Relaxed point defects in SiN3Al3C (P3m1)

Each is one defect in a periodic cell, named by the atoms that it adds and removes. Nearby atoms may have rearranged, and its site needn't be the most stable one. Unless it was free, the lattice is the bulk crystal's, which may come from another functional.

One N vacancy (Al36C12N35Si12, net moment 1 μB), relaxed in r2SCAN:
95
Lattice="0 0 10.0108 9.2931 5.3654 0 -9.2931 5.3654 0" pbc="T T T"
Si -4.646 2.682 0.001
Si 4.646 2.682 0.001
Si -3.098 5.365 0.004
Si 0 5.366 0.001
Si 3.098 5.365 0.004
N -1.528 2.65 1.824
N 1.528 2.65 1.824
N -4.646 2.682 1.829
N 4.646 2.682 1.829
N -6.234 5.364 1.824
N -3.098 5.365 1.832
N 0 5.366 1.829
N 3.098 5.365 1.832
N 6.234 5.364 1.824
N -1.531 8.083 1.824
N 1.531 8.083 1.824
Al -3.093 1.786 2.431
Al 3.093 1.786 2.431
Al -4.662 4.474 2.428
Al -1.543 4.456 2.428
Al 1.543 4.456 2.428
Al 4.662 4.474 2.428
Al -3.088 7.166 2.428
Al 0 7.159 2.431
Al 3.088 7.166 2.428
Al 0 1.706 2.453
Al -7.815 4.512 2.453
Al 7.815 4.512 2.453
N -3.101 1.79 4.31
N 0 1.813 4.338
N 3.101 1.79 4.31
N -7.723 4.459 4.338
N -4.645 4.473 4.308
N -1.551 4.472 4.308
N 1.551 4.472 4.308
N 4.645 4.473 4.308
N 7.723 4.459 4.338
N -3.097 7.152 4.308
N 0 7.15 4.31
N 3.097 7.152 4.308
Al 0 0 4.896
Al -4.651 2.685 4.935
Al -1.556 2.69 4.94
Al 1.556 2.69 4.94
Al 4.651 2.685 4.935
Al -6.186 5.368 4.94
Al -3.098 5.365 4.934
Al 0 5.361 4.935
Al 3.098 5.365 4.934
Al 6.186 5.368 4.94
Al -1.551 8.039 4.94
Al 1.551 8.039 4.94
N 0 0 6.792
N -4.651 2.685 6.818
N -1.558 2.686 6.816
N 1.558 2.686 6.816
N 4.651 2.685 6.818
N -6.188 5.372 6.816
N -3.098 5.365 6.817
N 0 5.36 6.818
N 3.098 5.365 6.817
N 6.188 5.372 6.816
N -1.547 8.038 6.816
N 1.547 8.038 6.816
Al -3.102 1.791 7.447
Al 0 1.789 7.415
Al 3.102 1.791 7.447
Al -7.744 4.471 7.415
Al 7.744 4.471 7.415
Al 0 7.149 7.447
Al -4.647 4.473 7.451
Al -1.55 4.47 7.451
Al 1.55 4.47 7.451
Al 4.647 4.473 7.451
Al -3.096 7.153 7.451
Al 3.096 7.153 7.451
C 0 1.806 9.438
C -7.729 4.462 9.438
C 7.729 4.462 9.438
C -3.098 1.789 9.474
C 3.098 1.789 9.474
C -4.646 4.472 9.482
C -1.55 4.471 9.482
C 1.55 4.471 9.482
C 4.646 4.472 9.482
C -3.097 7.153 9.482
C 0 7.154 9.474
C 3.097 7.153 9.482
Si 0 0 9.925
Si -1.545 2.678 10.004
Si 1.545 2.678 10.004
Si -6.201 5.365 10.004
Si 6.201 5.365 10.004
Si -1.547 8.054 10.004
Si 1.547 8.054 10.004
